Relaxed structures from a DFT study of Al substituting for Si at the coincidence interface of Si-terminated CoSi2(111) with Si-terminated 3C-SiC(111)

They can include metastable forms and reference structures, such as a clean host or a free molecule. Learned potentials proposed many of the starting structures, and made any amorphous part.

A slab (AlC52Co36Si123, net moment 1 μB), relaxed in r2SCAN with the first 53 atoms held:
212
Lattice="11.2757 0 0 -5.6379 9.765 0 0 0 33.52" pbc="T T F"
Si 0.004 0 13.895
Si 6.061 1.487 14.012
Si 0.769 2.977 14.017
Si 3.901 3.776 14.012
Si 6.963 4.503 14.012
Si -1.332 5.278 14.03
Si 1.738 5.97 14.03
Si -3.438 7.615 14.017
Si -0.395 8.283 14.03
Si 2.681 8.939 14.017
Si 2.999 0.852 14.07
Si 9.044 2.168 14.07
Si 4.882 6.745 14.07
C 9.593 0.386 14.632
C 1.181 1.268 14.632
C -0.994 3.494 14.591
C 2.13 4.197 14.561
C -3.062 5.826 14.561
C 3.115 7.154 14.591
C 6.151 8.112 14.632
C -2.11 8.883 14.591
C 0.944 9.508 14.561
C 4.352 2.074 14.696
C 7.309 2.729 14.696
C 5.264 4.963 14.696
C 0.004 6.51 14.671
Si 5.642 3.255 16.244
Si 0.004 0 16.348
Si -1.45 3.329 16.417
Si 2.08 3.745 16.365
Si -3.429 6.095 16.365
Si 3.485 6.842 16.417
Si -2.024 9.36 16.417
Si 1.361 9.69 16.365
Si 0.004 6.51 16.596
Co 0.56 2.131 16.913
Co 3.724 2.077 16.869
Co 7.621 2.183 16.869
Co 5.58 5.505 16.869
Co -4.067 8.218 16.913
Co 3.518 9.182 16.913
Co -1.726 5.23 17.536
Co 1.977 5.653 17.536
Co -0.24 8.648 17.536
Si 2.005 0.775 17.835
Si 9.608 1.346 17.835
Si 5.312 7.645 17.835
Si 5.624 1.184 17.851
Si 0.259 4.25 17.872
Si 3.857 4.306 17.851
Si 7.444 4.276 17.851
Si -2.081 7.419 17.872
Si 1.834 7.861 17.872
Si -0.001 -0.001 6.504
Si 3.037 0.752 6.504
Si 6.074 1.502 6.512
Si 9.109 2.252 6.503
Si 0.878 3.01 6.504
Si 3.914 3.759 6.513
Si 6.946 4.509 6.514
Si -1.298 5.26 6.5
Si 1.74 6.007 6.501
Si 4.777 6.759 6.506
Si -3.462 7.508 6.505
Si -0.429 8.264 6.5
Si 2.599 9.009 6.505
C 9.538 0.496 7.092
C 1.301 1.254 7.091
C 4.338 2.002 7.103
C 7.377 2.755 7.103
C -0.861 3.506 7.087
C 2.179 4.26 7.102
C 5.213 5.01 7.108
C -3.026 5.757 7.105
C 0.006 6.51 7.09
C 3.041 7.257 7.092
C 6.081 8.011 7.093
C -2.161 8.764 7.091
C 0.868 9.514 7.103
Si 9.538 0.494 8.994
Si 1.3 1.259 8.994
Si 4.335 2.005 9.007
Si 7.377 2.75 9.007
Si -0.864 3.506 8.991
Si 2.174 4.265 9.006
Si 5.214 5.011 9.01
Si -3.023 5.756 9.007
Si 0.005 6.51 8.994
Si 3.04 7.258 8.994
Si 6.084 8.012 8.995
Si -2.161 8.765 8.994
Si 0.865 9.511 9.006
C 4.766 0.251 9.623
C 7.804 0.992 9.617
C -0.443 1.754 9.595
C 2.599 2.514 9.616
C 5.641 3.255 9.615
C 8.682 3.998 9.622
C 0.434 4.76 9.608
C 3.479 5.516 9.624
C 6.522 6.261 9.618
C -1.725 7.013 9.61
C 1.305 7.757 9.61
C 4.345 8.502 9.597
C -3.891 9.274 9.597
Si 4.756 0.255 11.525
Si 7.801 0.972 11.515
Si -0.453 1.754 11.487
Si 2.584 2.526 11.515
Si 5.642 3.255 11.507
Si 8.683 3.988 11.525
Si 0.425 4.761 11.507
Si 3.487 5.523 11.525
Si 6.54 6.268 11.516
Si -1.722 7.02 11.508
Si 1.308 7.75 11.508
Si 4.352 8.493 11.488
Si -3.887 9.284 11.487
C 0.004 0 12.04
C 3.018 0.794 12.146
C 6.059 1.5 12.123
C 9.085 2.214 12.146
C 0.829 3.007 12.113
C 3.913 3.772 12.123
C 6.954 4.494 12.123
C -1.302 5.266 12.13
C 1.734 6.001 12.13
C 4.822 6.758 12.146
C -3.442 7.547 12.114
C -0.421 8.264 12.131
C 2.625 8.977 12.113
Si 0.162 2.142 19.317
Si 3.758 2.137 19.305
Si 7.553 2.183 19.304
Si 5.617 5.447 19.304
Si -3.857 8.558 19.317
Si 3.708 8.833 19.315
Si 1.875 5.365 19.683
Si -1.922 5.468 19.681
Si 0.068 8.705 19.683
Co 1.945 0.962 20.086
Co 5.684 1.138 20.128
Co 9.478 1.198 20.087
Co -0.042 4.302 20.146
Co 3.787 4.278 20.126
Co 7.462 4.355 20.122
Co 5.502 7.606 20.088
Co -1.888 7.654 20.146
Co 1.947 7.581 20.155
Si 0.005 0.002 20.922
Si 7.594 0.064 20.943
Si 1.898 3.162 20.936
Si 7.429 6.546 20.936
Si 3.815 0.044 20.995
Si 5.644 3.258 20.967
Si 9.341 3.276 20.992
Si 3.775 6.44 21.003
Si 0.009 6.513 21.003
Si 9.423 1.104 22.449
Si 1.897 1.06 22.456
Si 5.655 1.095 22.486
Si -0.018 4.341 22.476
Si 3.77 4.322 22.485
Si 7.532 4.357 22.467
Si -1.875 7.581 22.475
Si 1.899 7.592 22.492
Si 5.618 7.601 22.45
Co 7.547 0 23.221
Co 1.83 3.263 23.204
Co 5.698 3.283 23.242
Co -3.763 6.525 23.214
Co -1.856 9.708 23.246
Co -5.634 9.762 23.226
Co -1.884 3.266 23.257
Co 0.007 6.508 23.253
Co 3.763 6.494 23.264
Si -0.005 2.167 24.039
Si 7.533 2.162 24.045
Si 5.647 5.434 24.046
Si -3.753 8.684 24.039
Si 3.769 8.671 24.04
Al 3.76 2.167 24.065
Si -1.88 5.438 24.059
Si 1.877 5.414 24.061
Si 0.027 8.675 24.06
Si 1.88 3.251 25.544
Si -3.755 6.513 25.535
Si -5.633 9.763 25.541
Si 1.891 9.761 25.539
Si -1.873 3.257 25.557
Si 5.644 3.253 25.574
Si 0.008 6.508 25.552
Si 3.759 6.507 25.562
Si -1.867 9.757 25.565
Co 0.003 2.163 26.325
Co 7.523 2.162 26.329
Co -1.882 5.431 26.348
Co 5.648 5.427 26.329
Co -3.759 8.676 26.325
Co 0.021 8.678 26.35
Co 3.766 8.681 26.328
Co 3.761 2.171 26.436
Co 1.883 5.416 26.351
Si 1.876 1.075 26.994
Si 5.651 1.077 27.01
Si 9.402 1.085 26.986
Si -0.003 4.336 26.998
Si 7.523 4.335 26.988
Si 3.768 4.351 27.009
Si -1.87 7.603 26.997
Si 1.893 7.587 27.008
Si 5.641 7.594 26.985

A slab (AlC52Co36Si123, net moment 1 μB), relaxed in r2SCAN with the first 53 atoms held:
212
Lattice="11.2757 0 0 -5.6379 9.765 0 0 0 33.52" pbc="T T F"
Si 0.004 0 13.895
Si 6.061 1.487 14.012
Si 0.769 2.977 14.017
Si 3.901 3.776 14.012
Si 6.963 4.503 14.012
Si -1.332 5.278 14.03
Si 1.738 5.97 14.03
Si -3.438 7.615 14.017
Si -0.395 8.283 14.03
Si 2.681 8.939 14.017
Si 2.999 0.852 14.07
Si 9.044 2.168 14.07
Si 4.882 6.745 14.07
C 9.593 0.386 14.632
C 1.181 1.268 14.632
C -0.994 3.494 14.591
C 2.13 4.197 14.561
C -3.062 5.826 14.561
C 3.115 7.154 14.591
C 6.151 8.112 14.632
C -2.11 8.883 14.591
C 0.944 9.508 14.561
C 4.352 2.074 14.696
C 7.309 2.729 14.696
C 5.264 4.963 14.696
C 0.004 6.51 14.671
Si 5.642 3.255 16.244
Si 0.004 0 16.348
Si -1.45 3.329 16.417
Si 2.08 3.745 16.365
Si -3.429 6.095 16.365
Si 3.485 6.842 16.417
Si -2.024 9.36 16.417
Si 1.361 9.69 16.365
Si 0.004 6.51 16.596
Co 0.56 2.131 16.913
Co 3.724 2.077 16.869
Co 7.621 2.183 16.869
Co 5.58 5.505 16.869
Co -4.067 8.218 16.913
Co 3.518 9.182 16.913
Co -1.726 5.23 17.536
Co 1.977 5.653 17.536
Co -0.24 8.648 17.536
Si 2.005 0.775 17.835
Si 9.608 1.346 17.835
Si 5.312 7.645 17.835
Si 5.624 1.184 17.851
Si 0.259 4.25 17.872
Si 3.857 4.306 17.851
Si 7.444 4.276 17.851
Si -2.081 7.419 17.872
Si 1.834 7.861 17.872
Si 0 -0.001 6.503
Si 3.037 0.752 6.503
Si 6.075 1.502 6.511
Si 9.109 2.252 6.502
Si 0.878 3.01 6.503
Si 3.914 3.759 6.512
Si 6.946 4.51 6.513
Si -1.297 5.26 6.498
Si 1.74 6.007 6.5
Si 4.777 6.759 6.505
Si -3.461 7.508 6.504
Si -0.428 8.264 6.499
Si 2.599 9.009 6.504
C 9.538 0.496 7.091
C 1.301 1.254 7.09
C 4.338 2.002 7.102
C 7.377 2.755 7.102
C -0.861 3.506 7.086
C 2.179 4.26 7.101
C 5.214 5.01 7.107
C -3.026 5.757 7.104
C 0.007 6.51 7.089
C 3.041 7.258 7.091
C 6.081 8.011 7.092
C -2.161 8.764 7.09
C 0.868 9.514 7.102
Si 9.539 0.494 8.993
Si 1.301 1.259 8.993
Si 4.335 2.005 9.006
Si 7.377 2.75 9.006
Si -0.864 3.507 8.99
Si 2.174 4.265 9.005
Si 5.214 5.012 9.009
Si -3.023 5.756 9.006
Si 0.005 6.51 8.993
Si 3.04 7.258 8.994
Si 6.085 8.012 8.995
Si -2.161 8.765 8.993
Si 0.865 9.511 9.006
C 4.766 0.251 9.622
C 7.804 0.992 9.616
C -0.443 1.754 9.595
C 2.599 2.514 9.616
C 5.641 3.255 9.614
C 8.683 3.998 9.621
C 0.434 4.76 9.607
C 3.479 5.516 9.623
C 6.523 6.261 9.617
C -1.725 7.013 9.609
C 1.305 7.757 9.609
C 4.345 8.502 9.596
C -3.89 9.274 9.596
Si 4.756 0.255 11.525
Si 7.801 0.972 11.515
Si -0.453 1.754 11.486
Si 2.584 2.526 11.514
Si 5.642 3.255 11.507
Si 8.683 3.988 11.524
Si 0.426 4.761 11.506
Si 3.487 5.523 11.525
Si 6.54 6.268 11.515
Si -1.721 7.02 11.507
Si 1.308 7.75 11.507
Si 4.352 8.493 11.487
Si -3.887 9.284 11.487
C 0.004 0 12.04
C 3.018 0.794 12.145
C 6.059 1.5 12.123
C 9.085 2.214 12.145
C 0.829 3.007 12.113
C 3.913 3.772 12.123
C 6.954 4.494 12.123
C -1.302 5.266 12.13
C 1.734 6.001 12.13
C 4.822 6.758 12.146
C -3.442 7.547 12.113
C -0.42 8.264 12.13
C 2.625 8.977 12.113
Si 0.162 2.141 19.316
Si 3.758 2.137 19.304
Si 7.552 2.182 19.303
Si 5.616 5.445 19.304
Si -3.859 8.557 19.316
Si 3.707 8.831 19.315
Si 1.871 5.362 19.682
Si -1.925 5.466 19.683
Si 0.061 8.702 19.683
Co 1.943 0.961 20.085
Co 5.684 1.136 20.126
Co 9.477 1.199 20.085
Co 3.785 4.278 20.128
Co 7.456 4.35 20.127
Co 1.941 7.579 20.149
Co 5.502 7.605 20.084
Co -0.041 4.297 20.151
Co -1.893 7.655 20.154
Si 0.004 -0.001 20.914
Si 7.594 0.062 20.935
Si 1.899 3.16 20.937
Si 7.427 6.542 20.933
Si 3.814 0.045 20.993
Si 5.641 3.255 20.97
Si 9.337 3.279 20.995
Si 3.772 6.444 20.995
Si 0.004 6.509 21.002
Si 1.894 1.056 22.444
Si 9.423 1.104 22.441
Si 5.616 7.601 22.443
Si 5.658 1.094 22.476
Si 0 4.329 22.485
Si 3.768 4.323 22.48
Si 7.51 4.342 22.477
Si -1.876 7.604 22.491
Si 1.898 7.593 22.484
Co 0.005 -0.001 23.217
Co 7.547 0.003 23.211
Co 1.877 3.233 23.213
Co -3.768 6.524 23.206
Co 0.009 6.508 23.248
Co 3.783 0.005 23.253
Co -1.885 3.263 23.257
Co 5.646 3.252 23.255
Co 3.761 6.493 23.256
Si -0.002 2.169 24.033
Si 3.759 2.167 24.041
Si 7.526 2.165 24.04
Si -1.881 5.446 24.044
Si 5.646 5.43 24.039
Si -3.743 8.684 24.021
Si 0.019 8.675 24.047
Si 3.768 8.669 24.032
Si 1.875 5.41 24.055
Si 7.545 0.007 25.522
Si 11.265 0.007 25.529
Si 1.882 3.248 25.53
Si -3.753 6.511 25.538
Si 9.404 3.237 25.551
Si 5.646 3.25 25.564
Si 0.01 6.508 25.556
Si 3.759 6.506 25.553
Si -1.865 9.761 25.563
Co 0.008 2.164 26.322
Co 3.762 2.183 26.323
Co 7.521 2.162 26.329
Co -1.881 5.386 26.316
Co 1.894 5.404 26.343
Co 5.639 5.417 26.321
Co -3.794 8.699 26.293
Co 0.059 8.704 26.322
Co 3.765 8.681 26.322
Si 1.896 1.083 26.977
Si 5.631 1.087 26.996
Si 9.405 1.085 26.994
Si 0.004 4.342 26.997
Si 3.769 4.339 26.995
Si 7.517 4.341 26.989
Si 1.891 7.573 27
Si 5.643 7.584 26.974
Al -1.872 7.601 27.138

A slab (AlC52Co36Si123, net moment 1 μB), relaxed in r2SCAN with the first 53 atoms held:
212
Lattice="11.2757 0 0 -5.6379 9.765 0 0 0 33.52" pbc="T T F"
Si 0.004 0 13.895
Si 6.061 1.487 14.012
Si 0.769 2.977 14.017
Si 3.901 3.776 14.012
Si 6.963 4.503 14.012
Si -1.332 5.278 14.03
Si 1.738 5.97 14.03
Si -3.438 7.615 14.017
Si -0.395 8.283 14.03
Si 2.681 8.939 14.017
Si 2.999 0.852 14.07
Si 9.044 2.168 14.07
Si 4.882 6.745 14.07
C 9.593 0.386 14.632
C 1.181 1.268 14.632
C -0.994 3.494 14.591
C 2.13 4.197 14.561
C -3.062 5.826 14.561
C 3.115 7.154 14.591
C 6.151 8.112 14.632
C -2.11 8.883 14.591
C 0.944 9.508 14.561
C 4.352 2.074 14.696
C 7.309 2.729 14.696
C 5.264 4.963 14.696
C 0.004 6.51 14.671
Si 5.642 3.255 16.244
Si 0.004 0 16.348
Si -1.45 3.329 16.417
Si 2.08 3.745 16.365
Si -3.429 6.095 16.365
Si 3.485 6.842 16.417
Si -2.024 9.36 16.417
Si 1.361 9.69 16.365
Si 0.004 6.51 16.596
Co 0.56 2.131 16.913
Co 3.724 2.077 16.869
Co 7.621 2.183 16.869
Co 5.58 5.505 16.869
Co -4.067 8.218 16.913
Co 3.518 9.182 16.913
Co -1.726 5.23 17.536
Co 1.977 5.653 17.536
Co -0.24 8.648 17.536
Si 2.005 0.775 17.835
Si 9.608 1.346 17.835
Si 5.312 7.645 17.835
Si 5.624 1.184 17.851
Si 0.259 4.25 17.872
Si 3.857 4.306 17.851
Si 7.444 4.276 17.851
Si -2.081 7.419 17.872
Si 1.834 7.861 17.872
Si 0 -0.001 6.504
Si 3.037 0.752 6.503
Si 6.075 1.502 6.511
Si 9.11 2.252 6.502
Si 0.878 3.01 6.503
Si 3.914 3.759 6.513
Si 6.946 4.51 6.514
Si -1.297 5.26 6.499
Si 1.74 6.007 6.5
Si 4.777 6.759 6.505
Si -3.461 7.508 6.505
Si -0.428 8.264 6.499
Si 2.599 9.009 6.505
C 9.538 0.496 7.091
C 1.301 1.254 7.091
C 4.338 2.002 7.102
C 7.377 2.755 7.103
C -0.861 3.506 7.087
C 2.179 4.26 7.102
C 5.214 5.01 7.108
C -3.026 5.757 7.104
C 0.007 6.51 7.09
C 3.041 7.258 7.092
C 6.081 8.011 7.092
C -2.161 8.764 7.091
C 0.868 9.514 7.103
Si 9.539 0.494 8.994
Si 1.3 1.259 8.994
Si 4.335 2.005 9.007
Si 7.377 2.75 9.007
Si -0.864 3.507 8.991
Si 2.174 4.265 9.005
Si 5.214 5.012 9.01
Si -3.023 5.756 9.007
Si 0.005 6.51 8.994
Si 3.04 7.258 8.994
Si 6.085 8.012 8.995
Si -2.161 8.765 8.993
Si 0.865 9.511 9.006
C 4.766 0.251 9.623
C 7.804 0.992 9.617
C -0.443 1.754 9.595
C 2.599 2.514 9.616
C 5.641 3.255 9.615
C 8.683 3.998 9.622
C 0.434 4.761 9.608
C 3.479 5.516 9.624
C 6.523 6.261 9.618
C -1.725 7.014 9.61
C 1.305 7.757 9.61
C 4.345 8.502 9.597
C -3.89 9.274 9.596
Si 4.756 0.255 11.525
Si 7.802 0.972 11.515
Si -0.453 1.754 11.487
Si 2.584 2.526 11.515
Si 5.642 3.255 11.507
Si 8.683 3.988 11.525
Si 0.426 4.761 11.507
Si 3.487 5.523 11.525
Si 6.54 6.268 11.515
Si -1.721 7.02 11.508
Si 1.308 7.75 11.507
Si 4.352 8.493 11.488
Si -3.887 9.284 11.487
C 0.004 0 12.04
C 3.018 0.794 12.146
C 6.059 1.5 12.123
C 9.085 2.214 12.146
C 0.829 3.007 12.113
C 3.913 3.772 12.123
C 6.954 4.494 12.123
C -1.302 5.266 12.13
C 1.734 6.001 12.13
C 4.822 6.758 12.146
C -3.442 7.547 12.114
C -0.42 8.264 12.131
C 2.625 8.977 12.113
Si 0.163 2.143 19.316
Si 3.758 2.138 19.303
Si 7.551 2.183 19.303
Si 5.615 5.444 19.304
Si -3.857 8.555 19.317
Si 3.705 8.83 19.316
Si 1.869 5.364 19.683
Si -1.925 5.466 19.684
Si 0.059 8.702 19.684
Co 1.946 0.961 20.084
Co 5.683 1.137 20.126
Co 9.476 1.201 20.084
Co 3.783 4.279 20.124
Co 7.455 4.35 20.126
Co 5.502 7.603 20.084
Co -0.041 4.296 20.153
Co 1.939 7.58 20.153
Co -1.893 7.654 20.155
Si 0.003 0 20.893
Si 7.593 0.063 20.938
Si 1.9 3.16 20.937
Si 7.429 6.542 20.938
Si 3.814 0.044 20.997
Si 5.64 3.256 20.968
Si 9.335 3.279 20.997
Si 3.771 6.444 20.996
Si 0.002 6.51 21.008
Si 1.899 1.058 22.448
Si 9.419 1.106 22.447
Si 5.615 7.595 22.448
Si 5.656 1.094 22.475
Si 0 4.328 22.489
Si 3.768 4.323 22.474
Si 7.508 4.343 22.475
Si -1.879 7.604 22.49
Si 1.897 7.593 22.489
Co 7.54 0.004 23.213
Co 1.883 3.236 23.212
Co 7.51 6.52 23.213
Co -5.631 9.763 23.172
Co 3.787 0.004 23.259
Co 5.643 3.253 23.252
Co 9.387 3.268 23.258
Co 0.006 6.508 23.258
Co 3.758 6.486 23.258
Si -0.003 2.175 24.04
Si 3.76 2.167 24.042
Si 7.526 2.166 24.042
Si 5.644 5.428 24.041
Si -3.742 8.682 24.041
Si 3.762 8.666 24.04
Si -1.883 5.439 24.058
Si 1.875 5.408 24.057
Si 0.023 8.678 24.058
Si 7.527 0.002 25.528
Si 1.889 3.246 25.527
Si -3.758 6.508 25.528
Si -1.875 3.263 25.555
Si 5.644 3.252 25.56
Si 0.007 6.507 25.553
Si 3.756 6.5 25.555
Al -5.632 9.762 25.567
Si -1.862 9.758 25.556
Co 0.01 2.225 26.349
Co 3.766 2.17 26.327
Co 7.519 2.167 26.328
Co 5.647 5.419 26.327
Co -1.89 5.433 26.35
Co 1.885 5.401 26.35
Co -3.705 8.645 26.35
Co 0.025 8.686 26.351
Co 3.713 8.652 26.35
Si 1.901 1.084 26.977
Si 5.644 1.087 26.993
Si 9.393 1.096 26.98
Si 3.771 4.335 26.992
Si 7.519 4.333 26.992
Si -0.013 4.378 27.02
Si -1.83 7.588 27.019
Si 1.86 7.556 27.02
Si 5.638 7.578 26.978

A slab (AlC52Co36Si123, net moment 12.7 μB), relaxed in r2SCAN with the first 53 atoms held:
212
Lattice="11.2757 0 0 -5.6379 9.765 0 0 0 33.52" pbc="T T F"
Si 0.004 0 13.895
Si 6.061 1.487 14.012
Si 0.769 2.977 14.017
Si 3.901 3.776 14.012
Si 6.963 4.503 14.012
Si -1.332 5.278 14.03
Si 1.738 5.97 14.03
Si -3.438 7.615 14.017
Si -0.395 8.283 14.03
Si 2.681 8.939 14.017
Si 2.999 0.852 14.07
Si 9.044 2.168 14.07
Si 4.882 6.745 14.07
C 9.593 0.386 14.632
C 1.181 1.268 14.632
C -0.994 3.494 14.591
C 2.13 4.197 14.561
C -3.062 5.826 14.561
C 3.115 7.154 14.591
C 6.151 8.112 14.632
C -2.11 8.883 14.591
C 0.944 9.508 14.561
C 4.352 2.074 14.696
C 7.309 2.729 14.696
C 5.264 4.963 14.696
C 0.004 6.51 14.671
Si 5.642 3.255 16.244
Si 0.004 0 16.348
Si -1.45 3.329 16.417
Si 2.08 3.745 16.365
Si -3.429 6.095 16.365
Si 3.485 6.842 16.417
Si -2.024 9.36 16.417
Si 1.361 9.69 16.365
Si 0.004 6.51 16.596
Co 0.56 2.131 16.913
Co 3.724 2.077 16.869
Co 7.621 2.183 16.869
Co 5.58 5.505 16.869
Co -4.067 8.218 16.913
Co 3.518 9.182 16.913
Co -1.726 5.23 17.536
Co 1.977 5.653 17.536
Co -0.24 8.648 17.536
Si 2.005 0.775 17.835
Si 9.608 1.346 17.835
Si 5.312 7.645 17.835
Si 5.624 1.184 17.851
Si 0.259 4.25 17.872
Si 3.857 4.306 17.851
Si 7.444 4.276 17.851
Si -2.081 7.419 17.872
Si 1.834 7.861 17.872
Si 0.004 0 6.5
Si 3.04 0.754 6.5
Si 6.074 1.503 6.508
Si 9.109 2.253 6.5
Si 0.872 3.01 6.499
Si 3.908 3.757 6.508
Si 6.943 4.505 6.508
Si -1.298 5.259 6.495
Si 1.738 6.008 6.495
Si 4.776 6.759 6.5
Si -3.462 7.508 6.499
Si -0.429 8.263 6.495
Si 2.601 9.013 6.499
C 9.542 0.498 7.092
C 1.304 1.256 7.092
C 4.339 2.004 7.104
C 7.377 2.752 7.104
C -0.865 3.507 7.09
C 2.173 4.26 7.101
C 5.21 5.009 7.104
C -3.03 5.756 7.101
C 0.004 6.51 7.089
C 3.039 7.26 7.09
C 6.079 8.011 7.092
C -2.163 8.764 7.09
C 0.868 9.514 7.101
Si 9.54 0.494 8.995
Si 1.302 1.26 8.995
Si 4.335 2.006 9.008
Si 7.377 2.749 9.008
Si -0.866 3.507 8.993
Si 2.171 4.265 9.005
Si 5.213 5.011 9.008
Si -3.025 5.756 9.005
Si 0.004 6.51 8.993
Si 3.039 7.259 8.993
Si 6.083 8.011 8.995
Si -2.162 8.764 8.993
Si 0.864 9.51 9.005
C 4.766 0.251 9.621
C 7.804 0.991 9.616
C -0.442 1.755 9.595
C 2.599 2.515 9.616
C 5.642 3.255 9.614
C 8.681 3.999 9.621
C 0.433 4.761 9.608
C 3.478 5.516 9.621
C 6.522 6.26 9.616
C -1.726 7.013 9.608
C 1.304 7.757 9.608
C 4.344 8.502 9.595
C -3.891 9.274 9.595
Si 4.756 0.255 11.525
Si 7.801 0.972 11.515
Si -0.453 1.754 11.487
Si 2.584 2.527 11.515
Si 5.642 3.255 11.507
Si 8.683 3.988 11.525
Si 0.425 4.761 11.507
Si 3.486 5.523 11.525
Si 6.54 6.268 11.515
Si -1.722 7.02 11.507
Si 1.308 7.75 11.507
Si 4.352 8.493 11.487
Si -3.887 9.284 11.487
C 0.004 0 12.039
C 3.018 0.794 12.144
C 6.059 1.5 12.122
C 9.085 2.214 12.144
C 0.829 3.007 12.112
C 3.913 3.772 12.122
C 6.954 4.494 12.122
C -1.302 5.266 12.13
C 1.734 6.001 12.13
C 4.822 6.758 12.144
C -3.442 7.547 12.112
C -0.421 8.263 12.13
C 2.624 8.977 12.112
Si 0.167 2.139 19.315
Si 3.76 2.135 19.304
Si 7.555 2.183 19.305
Si 5.618 5.445 19.303
Si -3.859 8.555 19.314
Si 3.709 8.831 19.309
Si 1.877 5.357 19.682
Si -1.92 5.467 19.688
Si 0.067 8.702 19.683
Co 1.95 0.957 20.087
Co 5.686 1.136 20.13
Co 9.481 1.195 20.082
Co 3.79 4.273 20.131
Co 7.459 4.352 20.128
Co 1.949 7.577 20.141
Co 5.499 7.605 20.078
Co -0.037 4.293 20.154
Co -1.889 7.658 20.151
Si 7.596 0.059 20.936
Si 1.902 3.157 20.943
Si 7.427 6.545 20.934
Si -5.629 9.763 20.914
Si 3.819 0.043 21.006
Si 5.648 3.255 20.979
Si 9.338 3.276 20.994
Si 3.775 6.439 20.994
Si 0.012 6.511 21.005
Si 1.9 1.054 22.45
Si 9.431 1.076 22.435
Si 5.601 7.607 22.429
Si 5.663 1.093 22.483
Si 0.003 4.329 22.497
Si 3.774 4.322 22.483
Si 7.518 4.345 22.488
Si -1.871 7.602 22.496
Si 1.921 7.6 22.471
Co 1.887 3.231 23.22
Co 9.396 3.199 23.245
Co 0.063 6.537 23.244
Co 7.464 6.555 23.203
Co -5.624 9.757 23.22
Co 1.913 9.764 23.215
Co 3.788 0.006 23.267
Co 5.648 3.251 23.263
Co 3.766 6.49 23.258
Si 0.008 2.161 24.037
Si 7.527 2.16 24.047
Si 5.647 5.427 24.047
Si -3.74 8.689 24.043
Si 3.775 8.668 24.038
Si 3.765 2.167 24.05
Al -1.876 5.434 24.073
Si 1.885 5.407 24.061
Si 0.027 8.68 24.063
Si 1.891 3.247 25.538
Si -3.751 6.513 25.545
Si -5.624 9.761 25.538
Si 1.896 9.762 25.535
Si -1.867 3.256 25.564
Si 5.648 3.252 25.572
Si 0.014 6.507 25.558
Si 3.765 6.503 25.557
Si -1.861 9.76 25.564
Co 0.017 2.163 26.322
Co 3.768 2.171 26.336
Co 7.524 2.161 26.331
Co 5.651 5.421 26.332
Co -3.748 8.681 26.329
Co 3.772 8.68 26.324
Co 1.892 5.408 26.351
Co 0.025 8.684 26.353
Co -1.876 5.429 26.457
Si 1.893 1.081 26.986
Si 5.647 1.083 27.002
Si 9.411 1.084 26.976
Si 0.013 4.329 27.015
Si 3.772 4.338 27.001
Si 7.52 4.329 27.009
Si -1.862 7.612 27.016
Si 1.898 7.584 26.999
Si 5.649 7.593 26.979
